Relaxed structures from a DFT study of the bcc W(110) / C40 NbSi2(0001) junction

They can include metastable forms and reference structures, such as a clean host or a free molecule. Learned potentials proposed many of the starting structures, and made any amorphous part.

The stack (20 Nb, 40 Si and 55 W atoms), relaxed in r2SCAN under constraints:
115
Lattice="8.2687 0 0 0.3049 9.5381 0 0 0 34" pbc="T T F"
W 1.517 0.434 6.5
W 4.552 1.301 6.5
W 7.586 2.168 6.5
W 2.352 3.035 6.5
W 5.387 3.902 6.5
W 0.152 4.769 6.5
W 3.187 5.636 6.5
W 6.221 6.503 6.5
W 0.987 7.37 6.5
W 4.022 8.237 6.5
W 7.056 9.105 6.5
W 0 0 8.732
W 3.035 0.867 8.732
W 6.069 1.734 8.732
W 0.835 2.601 8.732
W 3.869 3.468 8.732
W 6.904 4.335 8.732
W 1.67 5.203 8.732
W 4.704 6.07 8.732
W 7.739 6.937 8.732
W 2.505 7.804 8.732
W 5.539 8.671 8.732
W 1.513 0.442 10.971
W 4.549 1.296 10.967
W 7.585 2.165 10.968
W 2.347 3.037 10.97
W 5.385 3.899 10.963
W 0.152 4.769 10.966
W 3.188 5.639 10.964
W 6.225 6.501 10.971
W 0.987 7.372 10.97
W 4.024 8.24 10.969
W 7.059 9.094 10.972
W 3.037 0.878 13.205
W 6.055 1.712 13.169
W 0.823 2.61 13.205
W 3.854 3.476 13.183
W 6.902 4.331 13.19
W 1.667 5.206 13.191
W 4.716 6.059 13.185
W 7.751 6.925 13.212
W 2.515 7.823 13.172
W 5.536 8.657 13.213
W 0.305 9.537 13.19
W 1.528 0.503 15.419
W 4.511 1.312 15.426
W 7.474 2.091 15.363
W 5.382 3.879 15.356
W 3.186 5.654 15.357
W 1.096 7.445 15.379
W 4.056 8.22 15.426
W 7.048 9.036 15.433
W 2.298 3.113 15.492
W 8.42 4.763 15.48
W 6.271 6.421 15.494
Si 5.725 2.329 17.549
Si 6.981 4.675 17.562
Si 1.57 4.764 17.584
Si 2.87 7.119 17.566
Si 2.968 2.255 17.747
Si 6.96 0.07 17.839
Nb 0.231 2.326 17.808
Nb 4.277 4.727 17.783
Nb 8.329 7.114 17.811
Si 5.586 7.186 17.777
Si 1.588 9.352 17.786
Nb 4.446 9.5 17.832
Si 3.492 3.51 19.943
Nb 6.318 3.542 19.883
Si 0.884 3.559 19.94
Nb 2.248 5.902 19.888
Si 7.681 5.885 19.949
Nb 2.108 1.134 19.962
Si 4.969 1.161 19.968
Si 7.567 1.175 19.981
Si 5.074 5.926 19.951
Si 1.002 8.271 19.975
Si 3.598 8.283 19.964
Nb 6.458 8.304 19.98
Si 2.867 4.681 22.148
Si 5.699 4.757 22.149
Si 5.541 0.007 22.172
Nb 4.205 2.347 22.161
Si 6.926 2.309 22.16
Si 1.487 2.387 22.162
Nb 8.417 4.718 22.16
Si 7.078 7.048 22.169
Si 1.639 7.133 22.159
Nb 4.358 7.095 22.162
Si 3.023 9.438 22.167
Nb 8.569 9.489 22.163
Si 6.86 0.008 24.356
Si 5.61 2.276 24.356
Nb 8.34 2.335 24.359
Si 2.802 2.393 24.356
Si 1.552 4.661 24.356
Nb 4.282 4.719 24.359
Si 7.012 4.778 24.356
Si 5.763 7.045 24.356
Nb 8.493 7.104 24.359
Si 2.954 7.162 24.356
Si 1.705 9.43 24.356
Nb 4.435 9.488 24.359
Nb 2.101 1.142 26.543
Si 7.547 1.131 26.547
Si 4.923 1.153 26.547
Si 0.865 3.538 26.547
Si 3.489 3.516 26.547
Nb 6.311 3.527 26.543
Nb 2.253 5.911 26.543
Si 5.076 5.922 26.547
Si 7.699 5.9 26.547
Si 1.018 8.307 26.547
Si 3.641 8.285 26.547
Nb 6.464 8.296 26.543

The stack (20 Nb, 40 Si and 54 W atoms), relaxed in r2SCAN under constraints:
114
Lattice="8.2687 0 0 0.3049 9.5381 0 0 0 34" pbc="T T F"
W 1.517 0.434 6.5
W 4.552 1.301 6.5
W 7.586 2.168 6.5
W 2.352 3.035 6.5
W 5.387 3.902 6.5
W 0.152 4.769 6.5
W 3.187 5.636 6.5
W 6.221 6.503 6.5
W 0.987 7.37 6.5
W 4.022 8.237 6.5
W 7.056 9.105 6.5
W 0 0 8.732
W 3.035 0.867 8.732
W 6.069 1.734 8.732
W 0.835 2.601 8.732
W 3.869 3.468 8.732
W 6.904 4.335 8.732
W 1.67 5.203 8.732
W 4.704 6.07 8.732
W 7.739 6.937 8.732
W 2.505 7.804 8.732
W 5.539 8.671 8.732
W 1.508 0.436 10.961
W 4.546 1.298 10.965
W 7.586 2.16 10.961
W 2.352 3.042 10.961
W 5.392 3.904 10.965
W 0.162 4.766 10.961
W 3.195 5.642 10.957
W 6.233 6.501 10.981
W 0.987 7.37 10.972
W 4.01 8.24 10.981
W 7.048 9.098 10.957
W 3.001 0.879 13.179
W 6.063 1.717 13.158
W 0.834 2.601 13.183
W 3.874 3.485 13.158
W 6.936 4.323 13.179
W 1.702 5.23 13.185
W 4.722 6.083 13.209
W 7.766 6.928 13.218
W 2.477 7.812 13.219
W 5.52 8.657 13.209
W 8.541 9.511 13.186
W 4.49 1.338 15.35
W 5.447 3.864 15.349
W 1.349 0.439 15.396
W 7.551 2.144 15.386
W 2.386 3.058 15.386
W 0.32 4.762 15.396
W 3.31 5.727 15.393
W 6.393 6.377 15.441
W 3.85 8.362 15.441
W 6.931 9.012 15.393
Nb 0.984 7.367 17.432
Si 7.789 0.286 17.479
Si 2.146 4.912 17.478
Si 2.268 0.126 17.639
Si 3.687 2.562 17.569
Si 6.246 2.635 17.568
Si 7.665 5.07 17.638
Nb 0.833 2.599 17.666
Si 3.743 7.287 17.677
Si 6.494 7.449 17.677
Nb 4.946 0.173 17.811
Nb 4.987 5.025 17.811
Si 0.045 1.412 19.828
Nb 2.866 1.375 19.829
Si 1.619 3.787 19.828
Nb 7.067 3.823 19.828
Nb 2.999 6.147 19.833
Si 0.208 6.202 19.758
Si 1.76 8.534 19.758
Nb 7.239 8.59 19.833
Si 5.736 1.444 19.867
Si 4.197 3.755 19.866
Si 5.861 6.201 19.902
Si 4.377 8.536 19.902
Nb 0.761 0.21 22.035
Nb 0.904 4.99 22.035
Si 7.844 7.322 22.039
Si 2.395 7.416 22.039
Si 3.468 0.169 22.057
Si 6.31 0.263 22.055
Si 2.24 2.645 22.051
Nb 4.967 2.6 22.059
Si 7.693 2.555 22.051
Si 3.624 4.937 22.055
Si 6.465 5.031 22.057
Nb 5.119 7.369 22.067
Si 2.16 0.159 24.244
Nb 4.89 0.217 24.247
Si 7.62 0.276 24.244
Si 6.371 2.544 24.244
Nb 0.832 2.602 24.247
Si 3.562 2.66 24.244
Si 2.313 4.928 24.244
Nb 5.043 4.986 24.247
Si 7.773 5.045 24.244
Si 6.523 7.313 24.244
Nb 0.985 7.371 24.247
Si 3.715 7.429 24.244
Nb 2.861 1.41 26.431
Si 5.684 1.421 26.435
Si 8.307 1.399 26.435
Si 1.626 3.805 26.435
Si 4.249 3.783 26.435
Nb 7.072 3.794 26.431
Nb 3.014 6.179 26.431
Si 5.836 6.19 26.435
Si 8.46 6.168 26.435
Si 1.778 8.574 26.435
Si 4.402 8.552 26.435
Nb 7.224 8.563 26.431

One of the parted halves (55 W atoms), relaxed in r2SCAN with the first 22 atoms held:
55
Lattice="8.2687 0 0 0.3049 9.5381 0 0 0 34" pbc="T T F"
W 1.517 0.434 6.5
W 4.552 1.301 6.5
W 7.586 2.168 6.5
W 2.352 3.035 6.5
W 5.387 3.902 6.5
W 0.152 4.769 6.5
W 3.187 5.636 6.5
W 6.221 6.503 6.5
W 0.987 7.37 6.5
W 4.022 8.237 6.5
W 7.056 9.105 6.5
W 0 0 8.732
W 3.035 0.867 8.732
W 6.069 1.734 8.732
W 0.835 2.601 8.732
W 3.869 3.468 8.732
W 6.904 4.335 8.732
W 1.67 5.203 8.732
W 4.704 6.07 8.732
W 7.739 6.937 8.732
W 2.505 7.804 8.732
W 5.539 8.671 8.732
W 1.517 0.433 10.966
W 4.552 1.3 10.966
W 7.586 2.167 10.966
W 2.352 3.035 10.966
W 5.386 3.902 10.966
W 0.152 4.769 10.966
W 3.187 5.636 10.966
W 6.221 6.503 10.966
W 0.987 7.37 10.966
W 4.022 8.237 10.966
W 7.056 9.104 10.966
W 0 -0.001 13.205
W 3.034 0.867 13.205
W 6.069 1.734 13.205
W 0.835 2.601 13.205
W 3.869 3.468 13.205
W 6.904 4.335 13.205
W 1.67 5.202 13.205
W 4.704 6.069 13.205
W 7.739 6.936 13.205
W 2.504 7.803 13.205
W 5.539 8.67 13.205
W 1.517 0.433 15.354
W 4.551 1.3 15.354
W 7.586 2.167 15.354
W 2.352 3.034 15.354
W 5.387 3.901 15.354
W 0.152 4.769 15.354
W 3.187 5.635 15.354
W 6.221 6.503 15.354
W 0.988 7.37 15.354
W 4.021 8.237 15.354
W 7.056 9.104 15.354

One of the parted halves (20 Nb and 40 Si atoms), relaxed in r2SCAN with the first 24 atoms held:
60
Lattice="8.2687 0 0 0.3049 9.5381 0 0 0 34" pbc="T T F"
Si 6.86 0.008 24.356
Si 5.61 2.276 24.356
Nb 8.34 2.335 24.359
Si 2.802 2.393 24.356
Si 1.552 4.661 24.356
Nb 4.282 4.719 24.359
Si 7.012 4.778 24.356
Si 5.763 7.045 24.356
Nb 8.493 7.104 24.359
Si 2.954 7.162 24.356
Si 1.705 9.43 24.356
Nb 4.435 9.488 24.359
Nb 2.101 1.142 26.543
Si 7.547 1.131 26.547
Si 4.923 1.153 26.547
Si 0.865 3.538 26.547
Si 3.489 3.516 26.547
Nb 6.311 3.527 26.543
Nb 2.253 5.911 26.543
Si 5.076 5.922 26.547
Si 7.699 5.9 26.547
Si 1.018 8.307 26.547
Si 3.641 8.285 26.547
Nb 6.464 8.296 26.543
Si 5.618 2.66 17.588
Si 7.156 9.162 17.587
Si 2.967 2.402 17.726
Si 6.987 4.732 17.696
Si 5.788 7.091 17.697
Si 1.54 9.421 17.725
Nb 4.169 0.016 17.817
Nb 8.301 2.269 17.817
Si 1.426 4.486 17.762
Si 3.079 7.337 17.761
Nb 4.177 4.837 17.852
Nb 0.329 6.985 17.852
Nb 2.101 1.142 19.949
Si 7.531 1.123 19.931
Si 4.939 1.162 19.931
Si 3.468 3.528 19.938
Nb 2.253 5.911 19.939
Si 1.039 8.295 19.938
Si 0.839 3.488 19.954
Nb 6.298 3.532 19.971
Si 5.085 5.929 19.955
Si 7.689 5.894 19.955
Si 3.668 8.335 19.954
Nb 6.477 8.29 19.971
Si 5.536 0.007 22.159
Nb 4.208 2.346 22.158
Si 6.934 2.277 22.159
Si 1.489 2.376 22.164
Si 2.861 4.673 22.156
Nb 8.414 4.708 22.157
Si 5.69 4.776 22.168
Si 7.085 7.047 22.168
Si 1.645 7.149 22.156
Nb 4.361 7.115 22.157
Si 3.017 9.447 22.164
Nb 8.567 9.477 22.158
